Relaxed structures from a DFT study of these cases:
- the reaction Zr* + F* + C2H6(g) → Zr(C2H5)* + HF(g) at a top Zr atom (originally bonded to 6 F) on β-ZrF4(100)
- the reaction Zr(C2H5)* + 3 F* → Zr vacancy + ZrF3(C2H5)(g) at a top Zr atom (originally bonded to 6 F) on β-ZrF4(100)
- the reaction Zr* + 4 F* → Zr vacancy + ZrF4(g) at a top Zr atom (originally bonded to 6 F) on β-ZrF4(100)
- the reaction Zr* + 4 F* + C2H6(g) → Zr vacancy + ZrF3(C2H5)(g) + HF(g) at a top Zr atom (originally bonded to 6 F) on β-ZrF4(100)
- the etch reaction ZrF4(s) + C2H6(g) → ZrF3(C2H5)(g) + HF(g) of bulk ZrF4 (C2/c)
- the reaction Zr* + F* + Zn(C2H5)2(g) → Zr(C2H5)* + ZnF(C2H5)(g) at a top Zr atom (originally bonded to 6 F) on β-ZrF4(100)
- the reaction Zr* + 4 F* + Zn(C2H5)2(g) → Zr vacancy + ZrF3(C2H5)(g) + ZnF(C2H5)(g) at a top Zr atom (originally bonded to 6 F) on β-ZrF4(100)
- a top Zr atom (originally bonded to 6 F) carrying 1 C2H5 (the surface has 1 F fewer) on β-ZrF4(100)

They can include metastable forms and reference structures, such as a clean host or a free molecule. Learned potentials proposed many of the starting structures, and made any amorphous part.

A slab (C2F127H5Zr32), relaxed in r2SCAN+rVV10 with the first 54 atoms held:
166
Lattice="12.5928 0 0 3.1541 12.1914 0 0 0 32.5" pbc="T T F"
F 8.293 0.229 6.013
F 3.203 1.425 6
F 3.574 6.325 6.014
F 11.076 7.521 6
F 10.513 4.226 6.604
F 6.764 6.041 6.618
F 5.794 10.322 6.604
F 14.638 12.137 6.618
F 1.495 4.386 6.896
F 9.369 10.482 6.896
F 5.878 0.895 7.079
F 13.751 6.991 7.079
F 4.005 3.724 7.285
F 11.879 9.819 7.285
Zr 4.113 1.719 7.613
Zr 2.83 5.574 7.57
Zr 11.987 7.815 7.613
Zr 10.704 11.67 7.57
F 10.845 2.102 8.087
F 6.126 8.197 8.088
F 8.74 5.354 8.188
F 4.021 11.45 8.188
F 11.486 5.972 8.32
F 6.767 12.068 8.32
F 4.787 5.819 8.4
F 12.66 11.915 8.4
Zr 11.532 0.152 8.48
Zr 10.416 4.125 8.471
Zr 6.812 6.248 8.48
Zr 5.697 10.221 8.471
F 7.436 0.999 9.049
F 2.662 2.151 9
F 2.717 7.094 9.049
F 10.536 8.247 9.001
F 0.376 1.393 9.327
F 5.309 2.244 9.284
F 8.855 3.015 9.265
F 12.305 3.808 9.312
F 6.688 4.335 9.289
F 8.249 7.488 9.327
F 13.182 8.34 9.285
F 4.135 9.111 9.265
F 7.586 9.904 9.312
F 14.561 10.431 9.289
F 2.225 4.56 9.396
F 10.1 10.656 9.396
F 10.72 0.757 10.428
Zr 7.088 2.545 10.386
Zr 1.327 2.974 10.4
F 10.132 5.055 10.414
F 6.001 6.853 10.428
Zr 2.369 8.641 10.386
Zr 9.201 9.069 10.4
F 5.413 11.15 10.414
F 6.195 0.961 11.449
F 14.087 7.046 11.433
F 9.707 7.287 11.445
F 1.835 1.196 11.456
F 8.638 1.642 11.492
F 3.107 3.344 11.475
F 8.029 4.055 11.459
F 13.395 4.637 11.543
F 3.921 7.738 11.49
F 10.953 9.44 11.511
F 3.312 10.15 11.457
F 8.667 10.748 11.533
F 12.282 2.459 11.571
F 5.625 3.466 11.565
F 7.566 8.555 11.565
F 13.494 9.578 11.551
Zr 9.382 5.39 12.341
Zr 4.662 11.486 12.345
F 12.209 0.093 12.357
Zr 10.608 1.463 12.368
F 10.29 3.484 12.39
F 7.497 6.195 12.362
Zr 5.887 7.56 12.366
F 5.578 9.583 12.378
F 5.097 5.682 12.753
F 11.386 5.682 12.763
F 6.666 11.782 12.796
F 12.959 11.784 12.75
F 2.695 5.195 13.115
F 12.472 7.883 13.115
F 10.559 11.262 13.146
F 4.6 1.787 13.215
Zr 4.294 3.817 13.169
Zr 13.398 5.994 13.15
Zr 12.178 9.913 13.181
Zr 8.684 12.078 13.16
F 6.921 1.266 13.946
F 1.48 0.641 13.983
F 9.308 1.79 13.987
F 2.603 2.867 13.97
F 8.614 4.34 14.019
F 9.39 6.76 13.96
F 2.173 7.357 13.973
F 4.58 7.881 13.975
F 8.375 10.103 14
F 3.904 10.413 14.002
F 11.811 1.837 14.097
F 6.221 3.661 14.074
F 13.064 4.08 14.053
F 7.08 7.95 14.08
F 10.579 8.929 14.105
F 14.082 9.734 14.064
F 4.941 0.119 15.121
Zr 0.977 2.326 15.134
Zr 7.813 2.724 15.114
F 4.145 4.585 15.109
F 12.71 6.328 15.084
Zr 8.845 8.4 15.133
Zr 3.102 8.819 15.122
F 12.049 10.745 15.12
F 2.731 1.509 16.093
F 9.569 3.199 16.113
F 4.862 9.257 16.139
F 8.223 0.947 16.222
F 6.048 2.19 16.187
F 8.066 6.756 16.202
F 3.503 7.026 16.191
F 13.948 8.312 16.244
F 9.731 10.017 16.245
F 1.887 3.871 16.277
F 10.443 7.566 16.279
F 0.402 0.76 16.406
F 12.129 3.092 16.407
F 15.248 10.383 16.391
F 7.352 4.214 16.524
F 7.441 9.146 16.467
Zr 4.498 1.112 17.047
Zr 12.364 7.22 17.035
Zr 3.345 5.131 17.057
F 11.455 5.38 17.148
Zr 11.191 11.23 17.05
F 6.68 11.466 17.141
F 5.391 5.719 17.198
F 11.96 9.297 17.316
F 13.232 11.758 17.302
F 4.128 3.214 17.377
F 14.077 6.043 17.399
F 9.359 12.159 17.476
Zr 10.691 3.54 17.936
Zr 7.306 5.735 17.902
Zr 15.17 11.84 17.919
Zr 5.999 9.595 17.95
F 9.228 5.202 18.215
F 11.521 1.616 18.336
F 4.448 11.081 18.261
F 7.013 7.655 18.447
F 9.138 2.651 18.628
F 4.57 8.511 18.636
H 14.511 9.831 18.565
F 4.239 1.121 18.907
F 3.448 5.245 18.927
F 12.259 7.266 18.914
F 11.291 11.227 18.934
F 11.596 4.066 19.506
F 6.788 4.934 19.519
F 6.883 10.15 19.521
C 14.465 10.052 19.676
H 13.44 9.77 19.914
C 14.798 11.487 20.031
H 2.579 9.328 20.076
H 13.935 12.064 20.365
H 3.038 11.599 20.722

A slab (C2F127H5Zr32), relaxed in r2SCAN+rVV10 with the first 54 atoms held:
166
Lattice="12.5928 0 0 3.1541 12.1914 0 0 0 32.5" pbc="T T F"
F 8.293 0.229 6.013
F 3.203 1.425 6
F 3.574 6.325 6.014
F 11.076 7.521 6
F 10.513 4.226 6.604
F 6.764 6.041 6.618
F 5.794 10.322 6.604
F 14.638 12.137 6.618
F 1.495 4.386 6.896
F 9.369 10.482 6.896
F 5.878 0.895 7.079
F 13.751 6.991 7.079
F 4.005 3.724 7.285
F 11.879 9.819 7.285
Zr 4.113 1.719 7.613
Zr 2.83 5.574 7.57
Zr 11.987 7.815 7.613
Zr 10.704 11.67 7.57
F 10.845 2.102 8.087
F 6.126 8.197 8.088
F 8.74 5.354 8.188
F 4.021 11.45 8.188
F 11.486 5.972 8.32
F 6.767 12.068 8.32
F 4.787 5.819 8.4
F 12.66 11.915 8.4
Zr 11.532 0.152 8.48
Zr 10.416 4.125 8.471
Zr 6.812 6.248 8.48
Zr 5.697 10.221 8.471
F 7.436 0.999 9.049
F 2.662 2.151 9
F 2.717 7.094 9.049
F 10.536 8.247 9.001
F 0.376 1.393 9.327
F 5.309 2.244 9.284
F 8.855 3.015 9.265
F 12.305 3.808 9.312
F 6.688 4.335 9.289
F 8.249 7.488 9.327
F 13.182 8.34 9.285
F 4.135 9.111 9.265
F 7.586 9.904 9.312
F 14.561 10.431 9.289
F 2.225 4.56 9.396
F 10.1 10.656 9.396
F 10.72 0.757 10.428
Zr 7.088 2.545 10.386
Zr 1.327 2.974 10.4
F 10.132 5.055 10.414
F 6.001 6.853 10.428
Zr 2.369 8.641 10.386
Zr 9.201 9.069 10.4
F 5.413 11.15 10.414
F 6.185 0.964 11.446
F 14.084 7.043 11.426
F 9.705 7.29 11.444
F 1.836 1.195 11.459
F 8.637 1.64 11.493
F 3.118 3.348 11.458
F 8.03 4.052 11.458
F 13.396 4.631 11.547
F 3.921 7.738 11.488
F 10.954 9.443 11.511
F 3.316 10.148 11.459
F 8.668 10.748 11.531
F 12.284 2.457 11.573
F 5.629 3.464 11.568
F 7.56 8.559 11.562
F 13.501 9.578 11.559
Zr 9.381 5.39 12.34
Zr 4.662 11.485 12.348
F 12.209 0.091 12.356
Zr 10.608 1.462 12.368
F 10.292 3.483 12.39
F 7.497 6.195 12.355
Zr 5.886 7.56 12.365
F 5.575 9.587 12.396
F 5.099 5.683 12.755
F 11.385 5.686 12.752
F 6.668 11.786 12.8
F 12.96 11.782 12.753
F 2.697 5.206 13.107
Zr 13.395 5.997 13.146
F 12.47 7.886 13.107
F 10.559 11.265 13.146
F 4.596 1.79 13.237
Zr 4.292 3.818 13.163
Zr 12.175 9.914 13.185
Zr 8.687 12.08 13.158
F 6.932 1.284 13.921
F 2.565 2.879 13.906
F 1.478 0.631 13.985
F 9.318 1.787 13.99
F 8.616 4.338 14.017
F 9.387 6.761 13.957
F 2.169 7.365 13.962
F 4.569 7.879 13.971
F 8.372 10.094 13.99
F 3.884 10.416 14.016
F 11.821 1.831 14.101
F 6.219 3.672 14.078
F 13.048 4.097 14.066
F 7.072 7.941 14.079
F 10.578 8.93 14.108
F 14.075 9.741 14.086
F 5 0.107 15.122
Zr 0.991 2.335 15.119
Zr 7.812 2.722 15.11
F 4.124 4.558 15.108
F 12.701 6.34 15.073
Zr 8.838 8.4 15.132
Zr 3.096 8.808 15.125
F 12.039 10.743 15.122
F 2.814 1.538 15.998
F 9.572 3.188 16.108
F 4.856 9.25 16.123
F 8.225 0.937 16.219
F 6.056 2.198 16.186
F 8.064 6.753 16.2
F 3.499 7.011 16.185
F 13.943 8.296 16.235
F 1.886 3.853 16.285
F 10.434 7.566 16.276
F 9.718 10.016 16.252
F 0.521 0.795 16.444
F 12.125 3.064 16.412
F 7.365 4.215 16.525
F 7.429 9.137 16.46
F 15.232 10.342 16.477
Zr 4.508 1.113 17.044
Zr 12.354 7.215 17.032
Zr 3.342 5.123 17.066
F 11.44 5.367 17.103
Zr 11.182 11.221 17.058
F 6.71 11.468 17.093
F 5.388 5.705 17.188
F 11.954 9.284 17.317
F 13.23 11.71 17.309
F 4.132 3.218 17.397
F 14.066 6.03 17.393
F 9.364 12.172 17.495
Zr 10.687 3.554 17.922
Zr 7.302 5.738 17.9
Zr 5.986 9.62 17.939
Zr 15.175 11.864 17.873
F 9.232 5.212 18.216
F 4.494 11.138 18.181
F 11.495 1.585 18.338
F 6.972 7.652 18.437
F 9.143 2.668 18.633
F 4.536 8.577 18.636
F 4.188 1.11 18.896
F 3.446 5.262 18.932
F 12.201 7.213 18.903
F 11.279 11.218 18.938
F 11.649 4.042 19.471
F 6.79 4.927 19.514
F 6.899 10.164 19.497
H 15.073 10.246 19.987
C 14.968 11.344 19.962
H 13.914 11.574 20.185
H 4.361 11.76 20.747
H 12.668 0.918 20.897
C 3.32 12.021 20.947
H 3.104 11.731 21.978

A slab (C2F127H5Zr32), relaxed in r2SCAN+rVV10 with the first 54 atoms held:
166
Lattice="12.5928 0 0 3.1541 12.1914 0 0 0 32.5" pbc="T T F"
F 8.293 0.229 6.013
F 3.203 1.425 6
F 3.574 6.325 6.014
F 11.076 7.521 6
F 10.513 4.226 6.604
F 6.764 6.041 6.618
F 5.794 10.322 6.604
F 14.638 12.137 6.618
F 1.495 4.386 6.896
F 9.369 10.482 6.896
F 5.878 0.895 7.079
F 13.751 6.991 7.079
F 4.005 3.724 7.285
F 11.879 9.819 7.285
Zr 4.113 1.719 7.613
Zr 2.83 5.574 7.57
Zr 11.987 7.815 7.613
Zr 10.704 11.67 7.57
F 10.845 2.102 8.087
F 6.126 8.197 8.088
F 8.74 5.354 8.188
F 4.021 11.45 8.188
F 11.486 5.972 8.32
F 6.767 12.068 8.32
F 4.787 5.819 8.4
F 12.66 11.915 8.4
Zr 11.532 0.152 8.48
Zr 10.416 4.125 8.471
Zr 6.812 6.248 8.48
Zr 5.697 10.221 8.471
F 7.436 0.999 9.049
F 2.662 2.151 9
F 2.717 7.094 9.049
F 10.536 8.247 9.001
F 0.376 1.393 9.327
F 5.309 2.244 9.284
F 8.855 3.015 9.265
F 12.305 3.808 9.312
F 6.688 4.335 9.289
F 8.249 7.488 9.327
F 13.182 8.34 9.285
F 4.135 9.111 9.265
F 7.586 9.904 9.312
F 14.561 10.431 9.289
F 2.225 4.56 9.396
F 10.1 10.656 9.396
F 10.72 0.757 10.428
Zr 7.088 2.545 10.386
Zr 1.327 2.974 10.4
F 10.132 5.055 10.414
F 6.001 6.853 10.428
Zr 2.369 8.641 10.386
Zr 9.201 9.069 10.4
F 5.413 11.15 10.414
F 3.125 3.351 11.448
F 14.088 7.04 11.422
F 9.707 7.288 11.445
F 6.187 0.969 11.457
F 1.836 1.198 11.464
F 8.637 1.639 11.492
F 8.031 4.05 11.458
F 3.921 7.738 11.486
F 10.951 9.444 11.511
F 3.315 10.151 11.454
F 8.663 10.753 11.528
F 12.282 2.457 11.573
F 5.631 3.464 11.571
F 13.4 4.628 11.552
F 7.564 8.557 11.562
F 13.501 9.58 11.556
Zr 9.381 5.387 12.34
Zr 4.66 11.485 12.348
F 12.206 0.092 12.358
Zr 10.607 1.46 12.369
F 10.29 3.48 12.394
F 7.499 6.194 12.353
Zr 5.886 7.561 12.364
F 5.579 9.587 12.383
F 5.107 5.679 12.762
F 11.386 5.681 12.755
F 6.662 11.786 12.809
F 12.957 11.781 12.752
F 2.704 5.218 13.104
Zr 13.397 6.004 13.144
F 12.465 7.884 13.084
F 10.556 11.258 13.146
Zr 4.289 3.817 13.159
Zr 12.173 9.913 13.186
Zr 8.682 12.072 13.164
F 4.595 1.789 13.253
F 6.931 1.261 13.944
F 2.541 2.887 13.869
F 1.46 0.624 14.001
F 9.311 1.776 13.991
F 8.612 4.328 14.02
F 9.387 6.753 13.956
F 2.161 7.373 13.971
F 4.564 7.882 13.963
F 8.378 10.083 13.983
F 3.888 10.407 13.997
F 11.822 1.837 14.104
F 6.222 3.657 14.082
F 13.05 4.124 14.08
F 7.071 7.944 14.073
F 10.585 8.919 14.113
F 14.067 9.735 14.082
F 4.994 0.084 15.129
Zr 0.995 2.349 15.118
Zr 7.807 2.709 15.113
F 4.127 4.542 15.105
F 12.701 6.38 15.076
Zr 8.842 8.391 15.13
Zr 3.098 8.817 15.125
F 12.033 10.736 15.129
F 2.854 1.558 15.944
F 9.579 3.172 16.091
F 4.855 9.238 16.118
F 6.065 2.181 16.197
F 8.032 6.749 16.174
F 3.507 7.003 16.165
F 9.715 10.008 16.25
F 8.257 0.927 16.262
F 1.905 3.853 16.287
F 10.425 7.542 16.276
F 13.971 8.338 16.283
F 12.137 3.096 16.388
F 7.429 9.145 16.45
F 15.261 10.436 16.385
F 0.591 0.857 16.525
F 7.389 4.201 16.544
Zr 4.496 1.102 17.046
Zr 12.367 7.227 17.033
Zr 3.356 5.126 17.066
F 11.476 5.371 17.104
Zr 11.175 11.205 17.074
F 6.656 11.473 17.109
F 5.403 5.709 17.198
F 11.911 9.252 17.334
F 4.145 3.215 17.401
F 14.083 6.04 17.379
F 13.229 11.519 17.396
F 9.343 12.162 17.494
Zr 10.649 3.599 17.882
Zr 7.322 5.741 17.905
Zr 5.99 9.576 17.935
Zr 15.185 11.899 17.86
F 11.126 1.531 18.04
F 9.285 5.338 18.187
F 4.424 10.979 18.185
F 7.062 7.661 18.449
F 4.603 8.426 18.597
F 9.058 2.898 18.701
F 4.135 1.11 18.894
F 3.446 5.253 18.934
F 12.217 7.183 18.907
F 11.203 11.191 18.957
H 0.71 1.076 19.165
F 11.804 3.809 19.372
F 6.828 4.946 19.531
F 6.838 10.175 19.512
C 15.089 11.718 20.015
C 0.396 0.619 20.147
H 2.802 10.761 20.434
H 14.109 12.011 20.393
H 1.338 0.251 20.549
H 12.645 1.488 20.706

A slab (C2F127H5Zr32), relaxed in r2SCAN+rVV10 with the first 54 atoms held:
166
Lattice="12.5928 0 0 3.1541 12.1914 0 0 0 32.5" pbc="T T F"
F 8.293 0.229 6.013
F 3.203 1.425 6
F 3.574 6.325 6.014
F 11.076 7.521 6
F 10.513 4.226 6.604
F 6.764 6.041 6.618
F 5.794 10.322 6.604
F 14.638 12.137 6.618
F 1.495 4.386 6.896
F 9.369 10.482 6.896
F 5.878 0.895 7.079
F 13.751 6.991 7.079
F 4.005 3.724 7.285
F 11.879 9.819 7.285
Zr 4.113 1.719 7.613
Zr 2.83 5.574 7.57
Zr 11.987 7.815 7.613
Zr 10.704 11.67 7.57
F 10.845 2.102 8.087
F 6.126 8.197 8.088
F 8.74 5.354 8.188
F 4.021 11.45 8.188
F 11.486 5.972 8.32
F 6.767 12.068 8.32
F 4.787 5.819 8.4
F 12.66 11.915 8.4
Zr 11.532 0.152 8.48
Zr 10.416 4.125 8.471
Zr 6.812 6.248 8.48
Zr 5.697 10.221 8.471
F 7.436 0.999 9.049
F 2.662 2.151 9
F 2.717 7.094 9.049
F 10.536 8.247 9.001
F 0.376 1.393 9.327
F 5.309 2.244 9.284
F 8.855 3.015 9.265
F 12.305 3.808 9.312
F 6.688 4.335 9.289
F 8.249 7.488 9.327
F 13.182 8.34 9.285
F 4.135 9.111 9.265
F 7.586 9.904 9.312
F 14.561 10.431 9.289
F 2.225 4.56 9.396
F 10.1 10.656 9.396
F 10.72 0.757 10.428
Zr 7.088 2.545 10.386
Zr 1.327 2.974 10.4
F 10.132 5.055 10.414
F 6.001 6.853 10.428
Zr 2.369 8.641 10.386
Zr 9.201 9.069 10.4
F 5.413 11.15 10.414
F 6.181 0.943 11.408
F 1.834 1.2 11.459
F 8.637 1.638 11.503
F 3.104 3.348 11.472
F 8.031 4.045 11.483
F 14.071 7.059 11.454
F 9.724 7.285 11.451
F 3.918 7.737 11.478
F 10.965 9.463 11.48
F 13.486 9.582 11.536
F 3.309 10.153 11.454
F 8.67 10.733 11.544
F 12.282 2.455 11.565
F 5.622 3.464 11.55
F 13.399 4.636 11.558
F 7.587 8.538 11.583
Zr 9.391 5.396 12.346
F 5.591 9.576 12.344
Zr 4.663 11.481 12.335
F 12.209 0.094 12.365
Zr 10.611 1.464 12.369
F 10.298 3.488 12.374
F 7.498 6.181 12.375
Zr 5.889 7.558 12.371
F 5.089 5.679 12.726
F 11.391 5.68 12.796
F 6.661 11.786 12.784
F 12.95 11.798 12.777
F 2.699 5.198 13.117
Zr 8.678 12.083 13.143
F 4.588 1.792 13.175
Zr 4.285 3.822 13.153
Zr 13.407 5.999 13.181
F 12.461 7.884 13.169
Zr 12.178 9.906 13.164
F 10.557 11.287 13.183
F 6.916 1.347 13.815
F 4.573 7.874 13.949
F 1.487 0.639 13.986
F 9.342 1.837 14.017
F 2.62 2.856 13.988
F 6.216 3.698 14.032
F 9.374 6.736 13.981
F 2.163 7.361 13.996
F 10.472 8.936 13.956
F 14.126 9.75 14.006
F 8.316 10.141 14.034
F 3.961 10.419 13.986
F 11.827 1.859 14.085
F 13.089 4.076 14.068
F 8.682 4.319 14.07
F 7.086 7.926 14.112
F 4.982 0.185 15.1
Zr 0.996 2.295 15.132
Zr 7.764 2.718 15.056
F 4.139 4.585 15.105
F 12.749 6.313 15.142
Zr 8.859 8.426 15.13
Zr 3.118 8.862 15.134
F 12.048 10.555 15.113
F 8.126 0.859 16.025
F 2.711 1.476 16.125
F 4.925 9.183 16.092
F 6.061 2.227 16.186
F 3.448 7.023 16.181
F 10.58 7.621 16.165
F 9.764 9.999 16.232
F 1.862 3.857 16.296
F 8.246 6.762 16.315
F 13.943 8.4 16.255
F 2.771 10.427 16.348
F 0.275 0.841 16.412
F 9.361 3.028 16.41
F 12.091 3.187 16.363
F 7.285 4.325 16.36
F 7.458 9.118 16.499
Zr 3.316 5.134 17.042
Zr 11.254 11.24 17.041
F 13.233 11.787 17.043
Zr 4.526 1.11 17.06
Zr 12.413 7.314 17.059
F 11.415 5.437 17.189
F 5.355 5.78 17.162
F 6.761 11.479 17.161
F 4.119 3.218 17.35
F 14.056 6.053 17.429
F 9.391 12.158 17.435
F 11.947 9.32 17.471
Zr 10.753 3.636 17.825
Zr 7.236 5.728 17.854
Zr 5.967 9.6 17.949
Zr 15.131 11.876 18.039
F 4.489 11.042 18.145
F 10.881 1.655 18.153
F 9.102 4.861 18.253
F 7.026 7.597 18.484
F 4.593 8.44 18.596
H 0.772 2.616 18.665
H 2.09 1.463 18.848
F 4.45 1.17 18.934
F 3.452 5.221 18.909
F 12.179 7.193 18.921
F 11.409 11.517 18.898
F 14.418 10.464 19.069
C 1.221 1.885 19.354
F 6.72 4.782 19.396
F 6.899 10.1 19.513
F 11.282 3.907 19.606
C 0.249 0.784 19.772
H 1.602 2.467 20.198
H 0.771 0.055 20.401
H 12.019 1.195 20.369
